Relaxed structures from a DFT study of an O vacancy in a stack of amorphous Al2O3 between Ru(0001) electrodes

They can include metastable forms and reference structures, such as a clean host or a free molecule. Learned potentials proposed many of the starting structures, and made any amorphous part.

A periodic cell (Al56O83Ru75), relaxed in r2SCAN:
214
Lattice="9.7515 0 0 0.3751 9.7442 0 0.039 -0.5959 27.3026" pbc="T T T"
Ru 3.305 0.341 0.039
Ru 8.552 1.627 0.026
Ru 1.416 2.291 0.039
Ru 3.986 2.894 0.019
Ru 9.323 4.197 0.003
Ru 2.125 4.939 0.005
Ru 4.723 5.459 0.029
Ru 0.315 6.775 0.024
Ru 2.931 7.483 0.01
Ru 5.944 0.977 0.05
Ru 6.301 5.1 2.04
Ru 7.056 7.695 2.046
Ru 9.662 8.346 2.045
Ru 7.416 0.543 2.077
Ru 0.282 1.189 2.065
Ru 2.908 1.855 2.12
Ru 5.532 2.517 2.076
Ru 8.154 3.145 2.054
Ru 1.01 3.794 2.127
Ru 3.644 4.429 2.101
Ru 8.92 5.742 2.082
Ru 1.784 6.41 2.074
Ru 4.398 7.03 2.073
Ru 2.536 8.999 2.057
Ru 5.162 9.658 2.093
Ru 3.275 0.342 4.223
Ru 5.916 1.007 4.231
Ru 8.538 1.648 4.224
Ru 1.406 2.279 4.246
Ru 4.042 2.941 4.227
Ru 6.66 3.594 4.223
Ru 9.267 4.239 4.238
Ru 2.156 4.889 4.231
Ru 4.799 5.539 4.214
Ru 7.401 6.191 4.23
Ru 10.016 6.842 4.215
Ru 2.913 7.507 4.199
Ru 5.536 8.137 4.2
Ru 8.168 8.792 4.212
Ru 1.032 9.438 4.232
Ru 4.773 -0.087 6.324
Ru 1.761 6.429 6.326
Ru 7.406 0.586 6.38
Ru 0.258 1.213 6.405
Ru 2.892 1.862 6.408
Ru 5.546 2.509 6.369
Ru 8.153 3.158 6.429
Ru 1.006 3.803 6.381
Ru 3.658 4.467 6.354
Ru 6.285 5.101 6.378
Ru 8.9 5.761 6.375
Ru 4.405 7.047 6.36
Ru 7.018 7.705 6.365
Ru 9.651 8.357 6.362
Ru 2.523 9.02 6.376
Ru 3.277 0.338 8.446
Ru 5.849 0.959 8.417
Ru 4.012 2.983 8.406
Ru 2.16 4.925 8.394
Ru 4.769 5.581 8.414
Ru 10.031 6.859 8.439
Ru 2.862 7.456 8.401
Ru 5.494 8.157 8.434
Ru 8.203 8.776 8.404
Ru 1.043 9.427 8.424
Ru 8.536 1.605 8.522
Ru 1.411 2.279 8.457
Ru 6.595 3.589 8.481
Ru 9.303 4.305 8.468
Ru 7.424 6.193 8.472
O 4.728 -0.086 9.924
O 6.166 3.503 10.484
Al 2.592 4.108 10.646
Al 7.841 7.528 10.745
O 8.591 1.417 10.778
Al 7.159 4.835 11.004
O 9.001 4.46 11.125
O 1.447 2.667 11.181
Al 9.46 2.764 11.373
O 7.164 9.001 11.431
O 6.618 6.45 11.573
Al 5.101 0.056 11.679
O 3.913 3.751 11.828
O 1.914 5.272 11.906
Al 7.645 0.649 12.027
Al 9.982 5.645 12.061
O 9.179 7.215 12.085
O 3.592 0.864 12.227
O 6.11 1.451 12.351
Al 5.503 3.131 12.441
Al 2.29 1.919 12.517
O 6.938 4.176 12.733
O 4.986 8.57 12.939
Al 5.787 6.99 13.038
O 9.085 2.463 13.212
Al 3.131 4.739 13.195
O 8.493 -0.13 13.433
O 1.502 0.569 13.469
O 4.348 6.082 13.458
Al 3.237 -0.22 13.677
O 9.481 5.126 13.71
O 2.413 3.104 13.776
Al 8.835 7.856 13.764
Al 8.197 3.916 13.893
Al 9.681 1.001 14.092
O 4.947 3.37 14.254
O 7.176 7.313 14.252
O 2.36 5.452 14.671
O 0.399 7.423 14.972
O 3.142 8.311 15.031
O 3.835 0.839 15.067
Al 3.455 2.613 15.139
Al 0.691 5.579 15.134
Al 3.701 6.501 15.192
O 7.47 4.03 15.467
O 9.425 0.975 15.814
Al 5.659 4.184 15.78
O 5.364 6.019 15.779
Al 6.709 7.322 16.025
Al 3.539 -0.316 16.341
O 2.049 2.33 16.336
Al 1.498 8.023 16.305
O 4.09 3.639 16.528
O 9.798 4.867 16.522
O 7.948 8.583 16.601
Al 7.922 0.551 16.84
O 2.677 6.735 16.787
O 5.288 8.426 16.818
O 6.504 1.5 16.933
Al 8.187 4.548 17.115
Al 0.822 1.453 17.235
O 1.919 -0.226 17.279
O 7.531 6.282 17.37
O 6.346 4.022 17.618
Al 2.9 3.061 17.732
O 0.447 7.974 17.751
O 9.075 1.054 18.201
Al 8.516 7.561 18.198
Al 5.808 2.323 18.31
Al 3.049 6.185 18.384
O 4.041 1.79 18.473
Al 5.585 7.964 18.487
O 4.807 6.364 18.618
O 1.44 2.399 18.738
O 8.682 3.846 18.782
O 2.638 4.555 18.809
Al 5.813 5 18.987
Al 1.446 8.765 19.017
O 7.168 8.421 19.128
O 2.537 7.419 19.492
O 6.836 1.48 19.619
Al 8.56 2.115 19.594
O 4.808 9.032 19.594
O 5.28 3.532 19.81
O 9.006 6.672 19.795
Al 1.643 3.646 19.995
Al 3.509 1.285 20.11
Al 8.596 4.999 20.226
Al 6.155 -0.036 20.348
O 2.157 0.116 20.27
O 6.757 5.58 20.334
O 10.033 8.924 20.294
Al 3.532 8.261 20.702
O 2.779 2.73 21.019
O 9.452 1.597 21.141
O 7.957 3.504 21.056
O 0.571 4.583 21.087
Al 8.852 7.904 21.167
O 4.766 0.814 21.325
Al 6.204 3.505 21.282
Al 0.776 0.145 21.619
O 4.768 7.283 21.605
O 7.596 9.156 21.67
Al 6.215 6.283 21.971
O 2.506 8.221 22.232
O 7.959 6.609 22.319
Al 8.401 2.367 22.412
O 6.499 2.281 22.578
O 5.728 4.666 22.555
O 9.83 8.647 22.695
Al 2.693 2.603 22.777
Al 0.579 4.647 22.902
O 1.717 1.144 22.983
Al 5.102 0.91 23.064
Al 4.084 7.695 23.25
Al 7.942 -0.306 23.455
O 9.054 3.641 23.523
O 2.138 4.1 23.506
O 4.22 2.368 23.585
Al 1.415 7.665 23.633
O 0.375 6.194 23.724
O 3.858 -0.347 23.792
O 8.666 1.255 23.808
Al 5.618 3.468 23.947
O 5.718 7.172 23.899
O 6.294 0.144 24.042
Al 8.414 6.516 24.059
O 2.939 6.654 24.129
Al 2.323 0.298 24.455
O 8.178 8.123 24.733
O 4.673 4.681 24.948
Al 2.882 5.054 24.936
Al 8.521 2.621 25.028
O 1.552 8.83 24.961
O 7.446 5.504 25.064
Al 6.368 8.558 25.122
O 6.76 2.906 25.156
Al 5.778 6.04 25.299
O 2.807 1.262 25.831
Ru 1.099 8.801 27.228
Ru 6.693 2.96 27.272
Ru 7.523 5.577 27.285
Ru 5.563 7.55 27.299
Ru 8.227 8.213 27.26

A periodic cell (Al56O83Ru75), relaxed in r2SCAN:
214
Lattice="9.7515 0 0 0.3751 9.7442 0 0.039 -0.5959 27.3026" pbc="T T T"
Ru 3.331 0.391 0.034
Ru 8.564 1.684 0.016
Ru 1.425 2.343 0.046
Ru 4.003 2.94 0.025
Ru 9.342 4.247 0.014
Ru 2.137 4.981 0.048
Ru 0.326 6.824 0.034
Ru 2.941 7.538 0.011
Ru 5.514 8.194 0.047
Ru 5.944 1.014 0.065
Ru 6.311 5.147 2.033
Ru 7.44 0.588 2.081
Ru 0.297 1.229 2.066
Ru 2.928 1.902 2.123
Ru 5.545 2.564 2.087
Ru 8.171 3.188 2.05
Ru 1.024 3.831 2.136
Ru 3.674 4.48 2.099
Ru 8.932 5.791 2.085
Ru 1.801 6.453 2.084
Ru 4.416 7.073 2.08
Ru 7.061 7.739 2.055
Ru 9.686 8.383 2.067
Ru 2.545 9.048 2.06
Ru 5.176 9.681 2.079
Ru 3.295 0.378 4.223
Ru 5.935 1.039 4.226
Ru 8.56 1.681 4.219
Ru 4.059 2.978 4.228
Ru 6.682 3.63 4.212
Ru 9.29 4.277 4.233
Ru 2.179 4.922 4.231
Ru 4.815 5.578 4.215
Ru 7.424 6.226 4.227
Ru 0.284 6.878 4.224
Ru 2.931 7.542 4.207
Ru 5.556 8.17 4.218
Ru 8.189 8.827 4.219
Ru 1.053 9.472 4.236
Ru 1.433 2.315 4.253
Ru 4.794 -0.057 6.326
Ru 6.301 5.131 6.348
Ru 1.786 6.452 6.336
Ru 7.422 0.607 6.368
Ru 0.291 1.241 6.395
Ru 2.926 1.883 6.408
Ru 5.574 2.539 6.355
Ru 8.185 3.19 6.394
Ru 1.035 3.839 6.392
Ru 3.676 4.498 6.363
Ru 8.932 5.784 6.375
Ru 4.424 7.077 6.371
Ru 7.045 7.725 6.392
Ru 9.68 8.382 6.383
Ru 2.544 9.047 6.389
Ru 5.876 0.987 8.414
Ru 4.053 3.004 8.403
Ru 6.649 3.62 8.418
Ru 2.202 4.949 8.424
Ru 4.8 5.606 8.414
Ru 7.438 6.233 8.438
Ru 2.888 7.48 8.412
Ru 5.524 8.172 8.443
Ru 8.201 8.798 8.415
Ru 1.083 9.455 8.428
Ru 3.304 0.354 8.455
Ru 8.559 1.617 8.46
Ru 1.451 2.307 8.467
Ru 9.324 4.311 8.47
Ru 0.297 6.869 8.453
O 4.777 -0.076 9.94
O 6.288 3.412 10.322
O 8.631 1.164 10.525
Al 2.697 4.004 10.675
Al 7.852 7.247 10.817
O 1.559 2.507 11.058
O 8.957 4.216 11.122
Al 9.533 2.512 11.15
Al 7.143 4.467 11.37
O 7.296 8.826 11.372
O 6.613 6.152 11.643
Al 5.246 -0.058 11.674
O 4.015 3.649 11.888
Al 7.872 0.514 12.017
O 1.889 5.049 11.957
Al 9.93 5.244 12.226
O 9.118 6.81 12.156
O 3.872 1 12.398
O 6.295 1.236 12.381
Al 2.319 1.779 12.474
O 9.13 1.987 12.833
Al 5.367 2.725 12.754
O 4.96 8.448 12.811
O 6.924 3.688 12.934
Al 5.716 6.844 13.026
O 1.596 0.347 13.249
Al 3.126 4.571 13.248
O 9.001 9.277 13.343
O 4.289 5.956 13.477
Al 3.294 -0.297 13.67
O 2.37 2.928 13.778
O 9.482 4.55 13.818
Al 8.772 7.6 13.753
Al 9.748 0.683 14.091
Al 8.2 3.239 14.175
O 7.075 7.194 14.227
O 4.847 3.217 14.412
O 2.35 5.244 14.745
O 10.051 7.071 14.898
O 3.222 8.193 14.955
O 8.537 1.641 15.148
O 3.725 0.74 15.152
Al 3.332 2.505 15.241
Al 0.65 5.284 15.164
Al 3.629 6.403 15.203
O 7.353 4.022 15.606
O 5.275 5.954 15.824
Al 5.557 4.144 15.894
Al 6.657 7.301 16
Al 1.299 8.011 16.089
O 1.873 2.291 16.405
O 7.952 8.658 16.415
Al 3.89 9.231 16.358
Al 7.721 0.704 16.499
O 3.955 3.549 16.621
O 9.788 4.785 16.645
Al 0.828 0.919 16.657
O 2.577 6.79 16.743
O 6.208 1.417 16.851
O 5.319 8.351 16.859
Al 8.139 4.595 17.155
O 7.525 6.356 17.339
O 2.117 -0.213 17.492
O 9.106 1.171 17.728
O 0.467 8.045 17.687
Al 2.655 3.075 17.806
O 6.174 3.995 17.806
Al 8.532 7.682 18.098
Al 5.617 2.288 18.176
Al 2.98 6.264 18.341
Al 5.658 7.882 18.533
O 3.894 1.962 18.647
O 4.726 6.368 18.6
O 8.631 3.933 18.828
O 2.565 4.645 18.81
O 1.263 2.584 19.013
O 7.233 8.577 19.015
Al 1.534 8.786 18.953
Al 9.262 2.254 19.183
Al 5.622 4.996 19.157
O 6.595 1.669 19.615
O 2.542 7.45 19.55
O 9.049 6.795 19.75
O 4.906 8.914 19.713
Al 1.681 3.896 20.145
O 10.04 9.159 20.132
Al 8.52 5.134 20.221
O 6.751 5.857 20.169
Al 6.119 0.009 20.266
Al 3.412 1.478 20.267
O 5.027 3.834 20.267
O 2.23 0.166 20.426
Al 3.577 8.244 20.792
Al 6.275 2.889 20.925
O 9.419 1.818 21.021
Al 8.891 8.069 21.045
O 2.702 2.886 21.163
O 7.785 3.814 21.2
O 0.534 4.765 21.159
O 4.789 0.982 21.303
Al 0.713 0.359 21.535
O 7.257 -0.432 21.565
Al 6.297 6.219 21.844
O 4.874 7.301 21.794
O 7.957 6.779 22.282
O 2.586 8.1 22.294
Al 8.429 2.599 22.353
O 6.489 2.363 22.593
O 9.881 8.794 22.567
Al 2.645 2.718 22.894
Al 0.593 4.794 22.949
O 1.649 1.263 23.004
Al 5.016 0.931 23.065
O 5.947 5.057 23.13
Al 7.937 -0.169 23.324
Al 4.12 7.746 23.392
O 4.208 2.43 23.591
O 9.109 3.754 23.565
O 2.134 4.231 23.592
Al 1.445 7.769 23.627
O 3.777 -0.229 23.743
O 8.661 1.386 23.695
O 0.397 6.342 23.724
Al 5.655 3.443 23.877
O 6.283 0.212 23.966
Al 8.457 6.7 24.001
O 2.957 6.754 24.33
O 5.618 7.428 24.367
Al 2.266 0.395 24.452
O 8.266 8.304 24.658
Al 5.923 5.79 24.876
Al 8.551 2.674 24.995
Al 2.88 5.129 25.031
O 1.502 8.933 24.958
O 6.805 3.04 25.147
O 4.623 4.601 25.109
O 7.643 5.703 25.15
Al 6.541 8.733 25.201
O 2.795 1.342 25.826
Ru 1.1 8.849 27.226
Ru 6.712 3.01 27.269
Ru 4.805 4.941 27.3
Ru 7.522 5.659 27.288
Ru 8.247 8.266 27.291

A periodic cell (Al56O83Ru75), relaxed in r2SCAN:
214
Lattice="9.7515 0 0 0.3751 9.7442 0 0.039 -0.5959 27.3026" pbc="T T T"
Ru 3.306 0.319 0.039
Ru 8.552 1.603 0.03
Ru 1.418 2.268 0.046
Ru 3.991 2.869 0.023
Ru 9.327 4.173 0.009
Ru 2.13 4.916 0.007
Ru 4.731 5.44 0.026
Ru 0.319 6.752 0.027
Ru 2.931 7.46 0.012
Ru 5.948 0.953 0.057
Ru 6.304 5.072 2.041
Ru 7.058 7.666 2.049
Ru 7.418 0.514 2.083
Ru 0.283 1.16 2.069
Ru 2.91 1.825 2.123
Ru 5.534 2.49 2.081
Ru 8.156 3.116 2.059
Ru 1.012 3.766 2.133
Ru 3.648 4.402 2.1
Ru 8.922 5.713 2.086
Ru 1.787 6.38 2.075
Ru 4.402 7.003 2.075
Ru 9.666 8.317 2.05
Ru 2.537 8.971 2.06
Ru 5.163 9.631 2.099
Ru 3.275 0.306 4.227
Ru 5.915 0.971 4.237
Ru 8.538 1.611 4.23
Ru 4.042 2.906 4.229
Ru 6.66 3.559 4.228
Ru 9.267 4.203 4.243
Ru 2.158 4.853 4.234
Ru 4.799 5.504 4.217
Ru 7.401 6.155 4.234
Ru 10.016 6.806 4.221
Ru 2.913 7.472 4.202
Ru 5.537 8.102 4.205
Ru 8.168 8.755 4.218
Ru 1.033 9.401 4.237
Ru 1.406 2.243 4.252
Ru 4.771 -0.129 6.331
Ru 1.76 6.387 6.33
Ru 7.404 0.541 6.383
Ru 0.257 1.17 6.409
Ru 2.892 1.818 6.414
Ru 5.544 2.467 6.375
Ru 8.151 3.115 6.436
Ru 1.006 3.761 6.389
Ru 3.657 4.425 6.356
Ru 6.285 5.06 6.386
Ru 8.898 5.719 6.381
Ru 4.404 7.004 6.365
Ru 7.019 7.663 6.373
Ru 9.65 8.314 6.373
Ru 2.522 8.978 6.382
Ru 5.85 0.914 8.423
Ru 4.01 2.939 8.41
Ru 2.159 4.881 8.399
Ru 4.767 5.537 8.417
Ru 10.03 6.812 8.447
Ru 2.859 7.411 8.406
Ru 5.494 8.109 8.44
Ru 8.198 8.725 8.416
Ru 1.046 9.381 8.43
Ru 3.279 0.29 8.454
Ru 8.528 1.552 8.522
Ru 1.405 2.233 8.468
Ru 6.59 3.541 8.487
Ru 9.303 4.256 8.474
Ru 7.421 6.147 8.483
O 4.748 -0.141 9.927
O 6.148 3.45 10.505
Al 2.532 4.044 10.648
O 8.543 1.312 10.734
Al 7.864 7.48 10.792
Al 7.139 4.792 11.01
O 1.404 2.576 11.143
O 8.971 4.407 11.143
Al 9.409 2.69 11.269
O 7.181 8.954 11.464
O 6.608 6.408 11.573
Al 5.104 -0.019 11.693
O 3.856 3.615 11.793
O 1.893 5.165 11.948
Al 7.651 0.612 12.078
Al 9.967 5.533 12.132
O 9.184 7.112 12.149
O 3.548 0.749 12.191
O 6.087 1.393 12.376
Al 5.477 3.073 12.373
Al 2.256 1.818 12.474
O 6.879 4.141 12.742
Al 5.767 6.913 13.048
O 4.984 8.501 12.955
O 8.963 2.353 13.089
Al 3.155 4.584 13.216
O 4.305 6.009 13.428
O 8.505 -0.224 13.477
O 1.455 0.479 13.457
Al 3.572 9.436 13.654
O 2.33 2.974 13.759
O 9.462 4.96 13.767
Al 8.854 7.763 13.825
Al 8.129 3.797 13.887
Al 9.648 0.991 14.065
O 4.818 3.388 14.201
O 7.174 7.254 14.241
O 2.358 5.278 14.697
O 3.785 0.774 15.03
O 3.122 8.2 15.002
Al 3.384 2.54 15.144
O 0.375 7.198 15.064
Al 0.695 5.335 15.199
Al 3.668 6.404 15.162
O 7.37 3.999 15.451
O 9.216 1.366 15.697
Al 5.579 4.169 15.749
O 5.341 6.002 15.759
Al 6.722 7.346 15.989
Al 1.558 7.931 16.317
Al 3.925 9.352 16.302
O 2.02 2.301 16.369
O 9.766 4.232 16.45
O 4.073 3.562 16.522
O 7.972 8.689 16.535
Al 7.847 0.696 16.771
O 2.619 6.55 16.767
O 5.342 8.411 16.766
O 6.353 1.534 16.921
Al 0.396 2.388 17.04
Al 8.052 4.523 17.111
O 7.702 6.31 17.203
O 2.49 9.254 17.314
O 6.281 4.09 17.64
O 0.46 8.016 17.714
Al 2.885 3.047 17.764
O 8.952 1.414 18.061
Al 8.539 7.645 18.135
Al 5.751 2.364 18.331
Al 3.097 6.232 18.395
O 3.993 1.842 18.547
Al 5.595 8.043 18.462
O 4.852 6.44 18.59
O 1.286 2.717 18.696
O 8.584 3.996 18.797
O 2.801 4.601 18.871
Al 1.535 8.854 18.91
Al 5.751 5.03 19.044
O 7.189 8.485 19.06
O 2.551 7.456 19.493
O 6.815 1.541 19.626
Al 8.526 2.242 19.604
O 4.844 9.078 19.607
O 8.998 6.75 19.754
O 5.269 3.562 19.864
Al 1.691 3.795 20.026
Al 3.527 1.341 20.176
O 10.063 9.024 20.184
Al 6.162 0.008 20.334
O 2.185 0.178 20.268
Al 8.562 5.108 20.252
O 6.735 5.649 20.34
Al 3.544 8.3 20.697
O 2.757 2.783 21.035
O 9.436 1.654 21.125
O 7.965 3.571 21.071
O 0.575 4.689 21.099
Al 8.901 7.985 21.095
Al 6.214 3.542 21.315
O 4.783 0.851 21.353
Al 0.776 0.215 21.555
O 4.784 7.326 21.604
O 7.618 9.185 21.63
Al 6.228 6.336 21.989
O 2.532 8.245 22.225
O 7.992 6.628 22.29
Al 8.414 2.409 22.418
O 6.516 2.322 22.598
O 5.746 4.711 22.576
O 9.855 8.69 22.622
Al 2.691 2.641 22.795
Al 0.586 4.694 22.908
O 1.72 1.178 22.971
Al 5.1 0.938 23.088
Al 4.096 7.731 23.246
Al 7.961 -0.284 23.418
O 9.074 3.672 23.533
O 2.143 4.141 23.515
O 4.227 2.407 23.593
Al 1.427 7.701 23.604
O 0.39 6.236 23.73
O 3.86 -0.313 23.8
O 8.678 1.278 23.798
O 5.739 7.199 23.89
O 6.312 0.153 24.017
Al 5.632 3.5 23.96
Al 8.425 6.537 24.038
O 2.955 6.689 24.13
Al 2.311 0.32 24.442
O 8.207 8.149 24.699
Al 2.891 5.094 24.941
O 1.537 8.855 24.94
Al 8.534 2.634 25.03
O 4.682 4.707 24.961
O 7.459 5.528 25.054
Al 6.413 8.581 25.123
O 6.772 2.919 25.163
Al 5.792 6.067 25.294
O 2.805 1.257 25.835
Ru 1.1 8.779 27.226
Ru 6.697 2.938 27.276
Ru 7.528 5.557 27.285
Ru 5.572 7.534 27.299
Ru 8.232 8.192 27.269

A periodic cell (Al56O83Ru75), relaxed in r2SCAN:
214
Lattice="9.7515 0 0 0.3751 9.7442 0 0.039 -0.5959 27.3026" pbc="T T T"
Ru 3.318 0.321 0.035
Ru 8.563 1.607 0.02
Ru 1.425 2.273 0.039
Ru 4.002 2.876 0.017
Ru 9.336 4.177 -0.002
Ru 2.136 4.918 0.005
Ru 4.738 5.439 0.022
Ru 0.326 6.755 0.016
Ru 2.942 7.464 0.003
Ru 5.536 8.134 -0.001
Ru 5.955 0.96 0.052
Ru 8.167 3.121 2.048
Ru 6.313 5.078 2.034
Ru 7.068 7.672 2.041
Ru 9.675 8.321 2.039
Ru 7.429 0.519 2.071
Ru 0.293 1.165 2.06
Ru 2.92 1.831 2.117
Ru 5.544 2.495 2.074
Ru 1.023 3.771 2.125
Ru 3.657 4.407 2.093
Ru 8.933 5.719 2.074
Ru 1.796 6.387 2.066
Ru 4.409 7.007 2.069
Ru 2.547 8.976 2.053
Ru 5.173 9.636 2.093
Ru 3.286 0.314 4.218
Ru 5.928 0.976 4.223
Ru 8.549 1.619 4.214
Ru 1.418 2.252 4.24
Ru 4.051 2.916 4.22
Ru 6.674 3.568 4.211
Ru 9.28 4.213 4.229
Ru 2.169 4.861 4.226
Ru 4.808 5.512 4.207
Ru 7.415 6.164 4.222
Ru 0.276 6.813 4.209
Ru 2.924 7.478 4.194
Ru 5.547 8.109 4.194
Ru 8.179 8.763 4.204
Ru 1.044 9.408 4.224
Ru 4.783 -0.119 6.316
Ru 5.556 2.476 6.348
Ru 1.771 6.395 6.324
Ru 7.416 0.552 6.366
Ru 0.272 1.178 6.391
Ru 2.904 1.831 6.402
Ru 8.17 3.123 6.404
Ru 1.019 3.773 6.378
Ru 3.666 4.435 6.351
Ru 6.295 5.071 6.356
Ru 8.916 5.729 6.365
Ru 4.416 7.016 6.356
Ru 7.028 7.673 6.363
Ru 9.663 8.323 6.353
Ru 2.532 8.986 6.369
Ru 3.282 0.305 8.439
Ru 5.857 0.928 8.404
Ru 1.423 2.24 8.445
Ru 4.032 2.943 8.402
Ru 6.612 3.553 8.426
Ru 2.169 4.892 8.4
Ru 4.782 5.549 8.405
Ru 0.288 6.821 8.437
Ru 2.873 7.421 8.396
Ru 5.504 8.124 8.43
Ru 8.209 8.741 8.393
Ru 1.059 9.392 8.415
Ru 8.549 1.56 8.497
Ru 9.307 4.263 8.463
Ru 7.427 6.156 8.458
O 4.729 -0.105 9.919
O 6.138 3.414 10.368
Al 2.622 4.003 10.63
O 8.6 1.294 10.721
Al 7.777 7.431 10.712
O 8.944 4.327 11.022
Al 7.086 4.739 10.974
O 1.452 2.599 11.215
Al 9.456 2.648 11.311
O 7.176 8.929 11.415
O 6.575 6.355 11.578
Al 5.115 0.009 11.664
O 3.94 3.701 11.847
O 1.904 5.197 11.873
Al 9.95 5.529 11.895
Al 7.68 0.571 12.021
O 9.119 7.073 12.047
O 3.66 0.887 12.304
O 6.149 1.377 12.352
Al 2.284 1.858 12.561
Al 5.442 2.995 12.557
O 6.878 4.052 12.691
O 4.973 8.509 12.863
Al 5.749 6.934 13.029
O 9.003 2.287 13.15
Al 3.122 4.702 13.163
O 8.501 -0.254 13.418
O 1.504 0.499 13.457
O 9.461 4.857 13.531
O 4.35 5.986 13.471
Al 3.278 -0.276 13.705
Al 8.766 7.747 13.701
O 2.435 3.072 13.796
Al 8.125 3.738 13.833
Al 9.677 0.872 14.098
O 5 3.249 14.339
O 7.112 7.281 14.265
O 2.349 5.388 14.663
Al 0.654 5.368 14.85
O 10.045 7.2 14.847
O 3.29 8.206 14.946
O 3.696 0.796 15.16
Al 3.431 2.576 15.209
Al 3.672 6.473 15.192
O 7.582 4.072 15.47
O 9.387 1.032 15.802
Al 5.676 4.159 15.827
O 5.335 5.994 15.813
Al 6.623 7.372 16.051
O 1.962 2.464 16.37
Al 3.681 9.283 16.352
O 9.857 5.322 16.522
O 4.097 3.626 16.571
Al 0.867 7.034 16.551
O 7.882 8.634 16.64
Al 7.902 0.613 16.83
O 2.597 6.693 16.83
O 5.2 8.439 16.847
O 6.498 1.588 16.928
Al 8.196 4.67 17.126
Al 0.834 1.432 17.26
O 7.494 6.348 17.422
O 1.921 -0.084 17.492
O 6.382 4.084 17.608
Al 2.883 3.088 17.783
O 10.079 7.982 17.848
O 9.048 1.104 18.199
Al 5.788 2.38 18.323
Al 8.387 7.66 18.31
Al 3.074 6.215 18.438
O 4.035 1.866 18.534
Al 5.492 8.076 18.523
O 8.739 3.961 18.738
O 4.812 6.431 18.658
O 1.408 2.445 18.789
O 2.63 4.595 18.846
Al 5.855 5.08 18.976
Al 1.462 8.845 18.98
O 7.073 8.498 19.184
O 2.521 7.471 19.498
O 6.838 1.542 19.623
Al 8.574 2.178 19.585
O 4.733 9.137 19.634
O 5.306 3.616 19.789
O 8.964 6.747 19.843
Al 1.656 3.673 20.039
Al 3.515 1.281 20.134
Al 8.611 5.061 20.241
O 10.037 8.983 20.287
Al 6.157 0.051 20.4
O 2.146 0.159 20.371
O 6.773 5.627 20.354
Al 3.492 8.299 20.741
O 2.798 2.762 21.05
O 7.969 3.539 21.01
O 9.453 1.656 21.144
O 0.575 4.641 21.1
Al 8.88 7.969 21.209
Al 6.211 3.569 21.27
O 4.794 0.88 21.362
Al 0.756 0.215 21.624
O 4.778 7.337 21.609
O 7.619 9.223 21.694
Al 6.224 6.339 21.985
O 7.966 6.666 22.342
O 2.513 8.195 22.275
Al 8.397 2.417 22.406
O 6.515 2.348 22.578
O 5.736 4.716 22.557
O 9.846 8.696 22.71
Al 2.703 2.631 22.801
Al 0.589 4.688 22.914
O 1.714 1.18 23.009
Al 5.099 0.942 23.099
Al 4.087 7.714 23.266
Al 7.953 -0.259 23.478
O 9.047 3.693 23.51
O 2.143 4.133 23.518
O 4.231 2.405 23.612
O 0.381 6.229 23.742
Al 1.425 7.688 23.661
O 3.86 -0.32 23.798
O 8.675 1.306 23.807
Al 5.638 3.506 23.943
O 5.728 7.203 23.902
O 6.303 0.182 24.063
Al 8.42 6.549 24.075
O 2.955 6.682 24.184
Al 2.321 0.32 24.462
O 8.188 8.158 24.747
Al 8.532 2.672 25.024
O 4.687 4.704 24.954
Al 2.895 5.068 24.954
O 1.55 8.858 24.98
O 7.449 5.524 25.062
Al 6.376 8.585 25.135
O 6.769 2.929 25.157
Al 5.784 6.067 25.302
O 2.825 1.266 25.84
Ru 1.112 8.785 27.227
Ru 6.703 2.944 27.268
Ru 7.535 5.559 27.281
Ru 8.239 8.195 27.255
